Relaxed surfaces of Cu17S8 (P2)

Miller indices refer to the conventional cell with roughly a = 5.8 Å, b = 5.8 Å, c = 10.8 Å, beta = 90.3°. A slab's termination, or an adsorbate's site, needn't be the most stable one. Unless it was free, the lattice is the bulk crystal's, which may come from another functional.

A (110) slab (51 Cu and 24 S atoms), relaxed in r2SCAN with the first 25 atoms held:
75
Lattice="8.2308 0 0 -0.1701 10.6433 0 0 0 25.2135" pbc="T T F"
Cu 0.296 4.55 11.214
Cu 4.394 4.597 11.195
S 6.452 7.925 11.185
S 2.337 8.08 11.196
Cu 3.805 1.992 11.279
Cu 6.104 0.098 11.431
Cu 7.818 1.917 11.367
S 1.717 2.762 11.909
S 5.819 2.917 11.907
Cu 0.329 7.241 11.868
Cu 4.418 7.202 11.87
Cu 3.699 9.819 12.043
Cu -0.15 9.949 12.006
Cu 5.921 8.948 13.174
Cu 2.609 1.059 13.288
S 3.795 5.449 13.298
S 7.887 5.449 13.275
Cu 1.72 8.874 13.279
Cu 6.693 0.934 13.557
Cu 1.685 6.278 13.911
Cu 5.82 6.325 13.927
S 0.504 0.14 14.029
S 4.587 0.139 13.996
Cu 6.518 3.646 13.994
Cu 2.403 3.685 13.967
S 1.478 1.677 5.883
Cu 1.625 10.311 6.616
Cu 3.516 1.538 6.942
Cu 7.764 1.51 6.853
S 2.251 8.268 7.099
S 5.682 2.059 7.334
S 6.501 8.045 7.366
Cu 1.521 2.929 7.774
Cu 4.333 7.476 7.793
Cu 7.76 9.735 8.078
Cu 3.531 9.799 8.128
Cu 7.809 6.614 8.361
Cu 4.25 3.23 8.61
S 0.227 4.604 8.928
S 3.832 5.442 9.024
Cu 6.697 1.056 9.084
Cu 2.526 1.268 9.227
Cu 1.496 8.618 9.16
Cu 5.678 9.037 9.26
Cu 5.676 6.351 9.773
S 0.482 0.216 9.881
Cu 2.313 3.661 9.941
Cu 6.553 3.751 9.896
Cu 1.754 6.183 9.874
S 4.417 0.085 9.984
Cu 0.404 4.503 15.211
Cu 4.593 4.6 15.313
S 2.301 7.979 15.307
S 6.298 8.126 15.264
Cu 3.714 1.741 15.54
Cu 7.901 1.893 15.61
S 5.803 2.654 15.898
Cu 3.544 9.861 15.855
Cu 7.898 9.872 15.906
S 1.774 2.779 16.002
Cu 4.4 7.277 16.147
Cu 1.356 6.434 16.701
Cu 6.826 4.256 16.875
Cu 2.77 4.375 17.035
Cu 1.75 0.813 17.058
Cu 5.677 9.351 17.07
Cu 7.606 7.788 17.207
Cu 1.626 8.965 17.216
Cu 5.752 6.179 17.917
S 7.918 5.716 18.044
S 3.591 6.104 17.96
Cu 3.631 10.322 18.23
Cu 7.725 10.137 18.307
S 5.665 10.43 18.936
S 1.57 10.313 18.988

A (110) slab (51 Cu and 24 S atoms), relaxed in r2SCAN with the first 25 atoms held:
75
Lattice="8.2308 0 0 -0.1701 10.6433 0 0 0 25.3526" pbc="T T F"
Cu 5.921 8.948 11.185
Cu 2.609 1.059 11.298
S 3.795 5.449 11.309
S 7.887 5.449 11.286
Cu 1.72 8.874 11.289
Cu 6.693 0.934 11.568
Cu 1.685 6.278 11.921
Cu 5.82 6.325 11.937
S 0.504 0.14 12.039
S 4.587 0.139 12.007
Cu 6.518 3.646 12.005
Cu 2.403 3.685 11.978
Cu 4.463 4.617 13.339
Cu 0.33 4.664 13.32
S 2.388 7.992 13.31
S 6.504 8.147 13.321
Cu 7.972 2.059 13.404
Cu 3.754 1.984 13.492
Cu 2.041 0.164 13.556
S 5.884 2.829 14.034
S 1.755 2.984 14.032
Cu 0.354 7.268 13.995
Cu 4.496 7.308 13.993
Cu 4.017 10.015 14.131
Cu 7.866 9.886 14.168
S 6.185 0.297 6.488
S 2.1 1.006 6.647
S 3.972 4.945 6.995
Cu 3.068 2.93 7.057
Cu 4.135 0.433 7.298
S 7.902 5.1 7.272
Cu 0.007 0.533 7.361
Cu 1.843 5.244 7.356
Cu 6.073 9.295 7.87
Cu 5.827 5.917 8.009
Cu 6.861 3.53 8.345
Cu 1.86 10.585 8.676
Cu 6.159 0.915 8.77
Cu 3.861 4.785 9.181
S 2.318 8.381 9.208
Cu 3.85 1.895 9.283
S 6.494 7.779 9.312
Cu 0.564 4.624 9.365
Cu 0.129 1.681 9.536
Cu 7.819 9.916 9.686
Cu 0.477 7.202 9.805
Cu 4.303 7.346 9.777
Cu 4.007 10.031 9.813
S 1.948 2.853 9.975
S 5.837 2.699 10.054
S 3.814 5.6 15.281
Cu 5.812 9.014 15.266
Cu 1.738 9.065 15.259
Cu 6.872 1.13 15.414
S 7.725 5.556 15.396
Cu 3.047 0.622 15.826
Cu 2.461 3.115 16.149
Cu 6.458 3.59 16.131
Cu 5.783 6.622 16.305
S -0.135 10.134 16.368
Cu 2.33 6.636 16.51
S 4.745 10.167 16.861
Cu 0.558 4.485 16.96
Cu 0.851 1.335 17.088
Cu 4.484 4.762 17.157
Cu 5.295 1.576 17.278
Cu 0.003 6.927 17.251
Cu 2.905 9.172 17.44
Cu 6.685 8.905 17.577
S 1.432 3.011 18.297
Cu 4.075 7.07 18.308
Cu 3.565 2.947 18.407
S 5.727 3.378 18.36
S 1.889 7.57 18.457
S 6.243 7.038 18.572
